Relaxed structures: P213 CoSi(100) on I4/mmm Sr3Ti2O7(001)

4 cells of CoSi(100) on 5 of Sr3Ti2O7(001), with [001] along [2-10]; the film is strained by −0.5% and −0.5% in the plane and +0.5% along its normal. The learned potential PET-MAD placed the film on the substrate, for up to three pairs of terminations. DFT then relaxed up to 6 Å on each side of the interface, with the rest of the substrate held and the rest of the film rigid, and the same atoms of each slab alone.

The interface (48 Co, 70 O, 48 Si, 30 Sr and 20 Ti atoms), relaxed in r2SCAN+rVV10:
216
Lattice="3.896 7.7921 0 -7.7921 3.896 0 0 0 46.08" pbc="T T F"
O -3.9 3.893 6.919
O -0.004 3.893 6.919
O -3.9 7.789 6.919
O -0.004 7.789 6.919
O 3.892 7.789 6.919
Sr -1.94 1.952 7.12
Sr -5.836 5.848 7.12
Sr -1.94 5.848 7.12
Sr 1.956 5.848 7.12
Sr -1.94 9.744 7.12
Ti -7.787 3.898 8.828
Ti -3.891 3.898 8.828
Ti 0.005 3.898 8.828
Ti -3.891 7.794 8.828
Ti 0.005 7.794 8.828
O -0.001 1.946 8.868
O -5.845 3.894 8.868
O -1.949 3.894 8.868
O 1.947 3.894 8.868
O -3.897 5.842 8.868
O -0.001 5.842 8.868
O -1.949 7.79 8.868
O 1.947 7.79 8.868
O -3.897 9.738 8.868
O -0.001 9.738 8.868
O -3.898 3.894 10.836
O -0.002 3.894 10.836
O -3.898 7.79 10.836
O -0.002 7.79 10.836
O 3.894 7.79 10.836
Sr -1.943 1.949 10.85
Sr -5.839 5.845 10.85
Sr -1.943 5.845 10.85
Sr 1.953 5.845 10.85
Sr -1.943 9.741 10.85
Ti 0 0 12.805
O -3.896 1.948 12.776
O 0 1.948 12.776
O -5.844 3.896 12.776
Ti -3.896 3.896 12.805
O -1.948 3.896 12.776
Ti 0 3.896 12.805
O 1.948 3.896 12.776
O -3.896 5.844 12.776
O 0 5.844 12.776
Ti -3.896 7.792 12.805
O -1.948 7.792 12.776
Ti 0 7.792 12.805
O 1.948 7.792 12.776
O -3.896 9.74 12.776
Sr -1.948 1.948 14.573
Sr -5.844 5.844 14.573
Sr -1.948 5.844 14.573
Sr 1.948 5.844 14.573
Sr -1.948 9.74 14.573
O 0 0 14.762
O -3.896 3.896 14.762
O 0 3.896 14.762
O -3.896 7.792 14.762
O 0 7.792 14.762
O -1.948 1.948 17.048
O -5.844 5.844 17.048
O -1.948 5.844 17.048
O 1.948 5.844 17.048
O -1.948 9.74 17.048
Sr 0 0 17.237
Sr -3.896 3.896 17.237
Sr 0 3.896 17.237
Sr -3.896 7.792 17.237
Sr 0 7.792 17.237
O -3.896 1.948 19.034
Ti -1.948 1.948 19.005
O 0 1.948 19.034
O -5.844 3.896 19.034
O -1.948 3.896 19.034
O 1.948 3.896 19.034
Ti -5.844 5.844 19.005
O -3.896 5.844 19.034
Ti -1.948 5.844 19.005
O 0 5.844 19.034
Ti 1.948 5.844 19.005
O -1.948 7.792 19.034
O 1.948 7.792 19.034
O -3.896 9.74 19.034
Ti -1.948 9.74 19.005
O -1.973 1.936 20.946
Sr -0.052 0.046 20.985
Sr -3.841 3.938 20.988
Sr -0.005 3.909 20.991
O -5.817 5.79 21.025
O 2.012 5.832 20.96
O -1.99 5.906 20.963
Sr 0.043 7.745 20.983
Sr -3.939 7.759 20.994
O -1.968 9.772 21.022
Ti -1.948 9.75 22.834
O 0.011 1.947 22.902
O -1.959 3.904 22.853
O 0.009 5.859 22.863
O -5.822 7.778 22.924
O 1.955 7.794 22.895
Ti -1.963 1.954 22.984
O -3.916 5.847 23.011
Ti -1.957 5.85 23.01
Ti -5.844 5.854 23.005
Ti 1.961 5.864 23.005
O -0.037 9.736 22.982
O -5.832 3.876 23.119
O -1.966 7.848 23.052
O -3.843 9.764 23.061
Sr -0.018 3.906 24.651
Sr -0.01 0.102 24.801
O -1.929 1.967 24.808
Sr -3.867 3.861 24.818
O -1.888 5.789 24.829
O 1.934 5.832 24.834
Sr 0.017 7.74 24.77
Sr -3.954 7.802 24.836
O -5.952 5.936 25.047
O -1.748 9.783 25.437
Si -1.93 9.69 27.103
Co -6.045 6.096 27.154
Si -3.712 5.793 27.531
Co -4.227 9.97 27.543
Si 0.119 3.854 27.609
Co -2.167 4.061 27.579
Si 1.997 7.776 27.58
Co -0.278 7.981 27.665
Si -3.115 2.122 28.132
Si -6.972 4.083 28.094
Si -1.178 6.011 28.077
Si -5.082 7.974 28.112
Co -0.803 1.895 28.345
Co -4.714 3.87 28.273
Co -2.777 7.815 28.26
Co 1.117 5.819 28.382
Co 1.028 3.452 29.607
Co -2.909 5.455 29.625
Si -5.273 5.647 29.581
Co 2.934 7.412 29.637
Co -0.996 9.384 29.58
Si -3.332 9.58 29.597
Si -1.385 3.692 29.665
Si 0.556 7.613 29.693
Si -3.934 3.47 30.427
Si -1.977 7.391 30.405
Si -0.028 1.512 30.457
Co -2.337 1.702 30.514
Co -6.223 3.654 30.474
Si 1.925 5.404 30.453
Co -0.395 5.579 30.505
Co -4.275 7.54 30.486
Si 0.215 3.833 31.835
Co -2.168 4.058 31.79
Si -3.689 5.787 31.829
Co -6.054 6 31.777
Si 2.158 7.734 31.841
Co -0.228 7.958 31.795
Si -1.742 9.687 31.82
Co -4.105 9.902 31.782
Si -3.079 2.132 32.648
Si -6.975 4.08 32.648
Si -1.131 6.028 32.648
Si -5.027 7.976 32.648
Co -0.783 1.95 32.693
Co -4.68 3.898 32.693
Co 1.165 5.846 32.693
Co -2.732 7.794 32.693
Co 0.999 3.491 33.976
Si -1.378 3.712 34.023
Co -2.897 5.439 33.976
Si -5.274 5.66 34.023
Co 2.947 7.387 33.976
Si 0.57 7.608 34.023
Co -0.949 9.335 33.976
Si -3.326 9.556 34.023
Si -0.04 1.519 34.838
Si -3.936 3.467 34.838
Si 1.908 5.415 34.838
Si -1.988 7.363 34.838
Co -2.334 1.698 34.879
Co -6.23 3.646 34.879
Co -0.386 5.594 34.879
Co -4.282 7.542 34.879
Co -2.178 4.048 36.136
Co -6.074 5.996 36.136
Co -0.23 7.944 36.136
Co -4.126 9.892 36.136
Si 0.199 3.838 36.215
Si -3.697 5.786 36.215
Si 2.147 7.734 36.215
Si -1.749 9.682 36.215
Co -0.778 1.952 37.02
Si -3.079 2.126 37.034
Co -4.674 3.9 37.02
Si -6.975 4.074 37.034
Co 1.17 5.848 37.02
Si -1.131 6.022 37.034
Co -2.726 7.796 37.02
Si -5.027 7.97 37.034
Co 0.982 3.459 38.3
Co -2.914 5.407 38.3
Co 2.93 7.355 38.3
Co -0.966 9.303 38.3
Si -1.379 3.69 38.534
Si -5.275 5.638 38.534
Si 0.569 7.586 38.534
Si -3.327 9.534 38.534
Co -2.303 1.722 39.119
Co -6.199 3.67 39.119
Co -0.355 5.617 39.119
Co -4.251 7.566 39.119
Si 0.011 1.464 39.185
Si -3.885 3.412 39.185
Si 1.959 5.36 39.185
Si -1.937 7.308 39.185

The strained slab of P213 CoSi(100) alone (48 Co and 48 Si atoms), relaxed in r2SCAN+rVV10:
96
Lattice="3.896 7.7921 0 -7.7921 3.896 0 0 0 25.6" pbc="T T F"
Si 0.113 3.876 6.953
Co -2.192 4.122 6.992
Si -3.783 5.824 6.953
Co -6.088 6.07 6.992
Si 2.061 7.772 6.953
Co -0.244 8.018 6.992
Si -1.835 9.72 6.953
Co -4.14 9.966 6.992
Si -3.108 2.151 7.58
Si -7.004 4.099 7.58
Si -1.16 6.047 7.58
Si -5.056 7.995 7.58
Co -0.817 1.942 7.791
Co -4.713 3.89 7.791
Co 1.131 5.838 7.791
Co -2.765 7.786 7.791
Co 0.984 3.525 9.075
Si -1.388 3.736 9.093
Co -2.912 5.473 9.075
Si -5.284 5.684 9.093
Co 2.932 7.421 9.075
Si 0.56 7.632 9.093
Co -0.964 9.37 9.075
Si -3.336 9.58 9.093
Si -0.032 1.542 9.908
Si -3.928 3.49 9.908
Si 1.916 5.438 9.908
Si -1.98 7.386 9.908
Co -2.336 1.715 9.961
Co -6.232 3.664 9.961
Co -0.388 5.612 9.961
Co -4.284 7.56 9.961
Si 0.208 3.857 11.297
Co -2.165 4.078 11.25
Si -3.688 5.805 11.297
Co -6.061 6.026 11.25
Si 2.156 7.753 11.297
Co -0.217 7.974 11.25
Si -1.74 9.701 11.297
Co -4.113 9.922 11.25
Si -3.081 2.152 12.114
Si -6.977 4.1 12.114
Si -1.133 6.048 12.114
Si -5.029 7.996 12.114
Co -0.785 1.97 12.159
Co -4.682 3.918 12.159
Co 1.163 5.866 12.159
Co -2.733 7.814 12.159
Co 0.997 3.511 13.442
Co -2.899 5.459 13.442
Co 2.945 7.407 13.442
Co -0.951 9.355 13.442
Si -1.38 3.732 13.489
Si -5.276 5.68 13.489
Si 0.568 7.628 13.489
Si -3.328 9.576 13.489
Si -0.042 1.539 14.304
Co -2.336 1.718 14.345
Si -3.938 3.487 14.304
Co -6.232 3.666 14.345
Si 1.906 5.435 14.304
Co -0.388 5.614 14.345
Si -1.99 7.383 14.304
Co -4.284 7.562 14.345
Co -2.18 4.068 15.602
Co -6.076 6.016 15.602
Co -0.232 7.964 15.602
Co -4.128 9.912 15.602
Si 0.197 3.858 15.681
Si -3.699 5.806 15.681
Si 2.145 7.754 15.681
Si -1.751 9.702 15.681
Co -0.78 1.972 16.485
Si -3.081 2.147 16.5
Co -4.676 3.92 16.485
Si -6.977 4.095 16.5
Co 1.168 5.868 16.485
Si -1.133 6.043 16.5
Co -2.728 7.816 16.485
Si -5.029 7.99 16.5
Co 0.98 3.479 17.766
Co -2.916 5.427 17.766
Co 2.928 7.375 17.766
Co -0.968 9.323 17.766
Si -1.381 3.71 18
Si -5.277 5.658 18
Si 0.567 7.606 18
Si -3.329 9.554 18
Co -2.305 1.742 18.585
Co -6.201 3.69 18.585
Co -0.357 5.638 18.585
Co -4.253 7.586 18.585
Si 0.009 1.484 18.651
Si -3.887 3.433 18.651
Si 1.957 5.38 18.651
Si -1.939 7.329 18.651
